Relaxed structures from a DFT study of the etch step HF(g) → F (on 1 Ti) + H (on 1 O) (HF splitting its H-F bond, starting over Ti and O) on bare rutile TiO2(110)

They can include metastable forms and reference structures, such as a clean host or a free molecule. Learned potentials proposed many of the starting structures, and made any amorphous part.

A slab (FH13O78Ti36), relaxed in r2SCAN+rVV10 with the first 54 atoms held:
128
Lattice="10.9719 0 0 3.3121 10.4601 0 0 0 25" pbc="T T F"
H 0.693 0.504 6
H 3.074 2.247 6
H 5.455 3.991 6
H 7.835 5.734 6
H 10.216 7.477 6
H 12.597 9.221 6
H 6.201 1.511 6.433
O 2.484 1.582 6.391
O 4.865 3.325 6.391
H 8.581 3.255 6.433
H 10.962 4.998 6.433
O 7.245 5.068 6.391
H 2.371 6.741 6.433
O 9.626 6.812 6.391
H 4.751 8.485 6.433
O 12.007 8.555 6.391
H 7.132 10.228 6.433
O 3.415 10.299 6.391
O 6.676 0.872 7.001
O 9.057 2.615 7.001
O 11.438 4.358 7.001
O 2.846 6.102 7.001
O 5.227 7.845 7.001
O 7.608 9.588 7.001
Ti 0 0 8.27
Ti 5.486 0 8.27
O 9.032 0.152 8.27
O 4.321 1.591 8.27
Ti 2.381 1.743 8.27
Ti 7.867 1.743 8.27
O 11.413 1.895 8.27
O 6.701 3.335 8.27
Ti 4.761 3.487 8.27
Ti 10.247 3.487 8.27
O 2.821 3.639 8.27
O 9.082 5.078 8.27
Ti 1.656 5.23 8.27
Ti 7.142 5.23 8.27
O 5.202 5.382 8.27
O 11.463 6.821 8.27
Ti 4.037 6.973 8.27
Ti 9.523 6.973 8.27
O 7.583 7.125 8.27
O 2.871 8.565 8.27
Ti 6.417 8.717 8.27
Ti 11.903 8.717 8.27
O 9.963 8.869 8.27
O 5.252 10.308 8.27
O 6.676 0.872 9.538
O 9.057 2.615 9.538
O 11.438 4.358 9.538
O 2.846 6.102 9.538
O 5.227 7.845 9.538
O 7.608 9.588 9.538
O 2.386 1.72 10.3
O 4.785 3.473 10.294
O 7.166 5.214 10.305
O 9.544 6.958 10.294
O 11.94 8.717 10.299
O 3.332 10.45 10.317
Ti 3.552 2.585 11.415
Ti 10.763 7.868 11.414
O 2.431 4.187 11.533
Ti 5.964 4.341 11.466
O 4.81 5.917 11.531
Ti 8.362 6.096 11.466
O 7.201 7.668 11.531
O 9.569 9.414 11.532
O 8.631 0.702 11.561
Ti 1.153 0.822 11.57
O 4.737 1.021 11.553
O 11.02 2.452 11.561
O 7.118 2.771 11.563
O 9.504 4.518 11.563
Ti 2.855 6.094 11.604
O 11.892 6.26 11.553
O 3.293 7.988 11.57
Ti 7.62 9.586 11.604
Ti 13.173 9.617 11.571
O 5.685 9.739 11.57
Ti 6.694 0.861 11.676
Ti 9.072 2.602 11.679
Ti 11.451 4.347 11.676
Ti 5.252 7.823 11.692
O 2.408 1.761 12.826
O 4.776 3.48 12.835
O 7.153 5.229 12.841
O 9.538 6.967 12.835
O 11.892 8.707 12.826
O 3.328 10.452 12.854
O 6.68 0.854 13.534
O 9.067 2.613 13.534
O 11.463 4.358 13.534
O 2.881 6.069 13.516
O 5.278 7.787 13.523
O 7.639 9.554 13.516
Ti 2.392 1.73 14.615
Ti 4.778 3.465 14.622
Ti 7.15 5.232 14.634
Ti 9.551 6.96 14.622
Ti 11.926 8.711 14.615
O 9.054 0.087 14.933
O 4.319 1.621 14.944
O 11.48 1.863 14.933
O 11.447 6.84 14.945
Ti 3.962 6.885 14.883
O 2.845 8.539 14.86
Ti 6.537 8.77 14.884
O 5.296 10.335 14.861
Ti 5.547 0.011 15.004
Ti 7.893 1.744 15.003
O 6.692 3.369 14.96
Ti 10.25 3.47 15.003
O 2.874 3.593 14.961
O 9.064 5.106 14.961
Ti 12.61 5.184 15.004
O 5.246 5.345 14.962
O 7.617 7.081 14.961
O 10.003 8.814 14.961
Ti 3.338 10.439 15.044
O 6.703 0.867 16.082
O 9.087 2.586 16.077
O 11.445 4.341 16.082
O 2.862 6.102 16.05
O 5.206 7.885 16.108
O 7.614 9.582 16.05
H 4.837 8.388 16.844
F 3.448 10.286 16.815
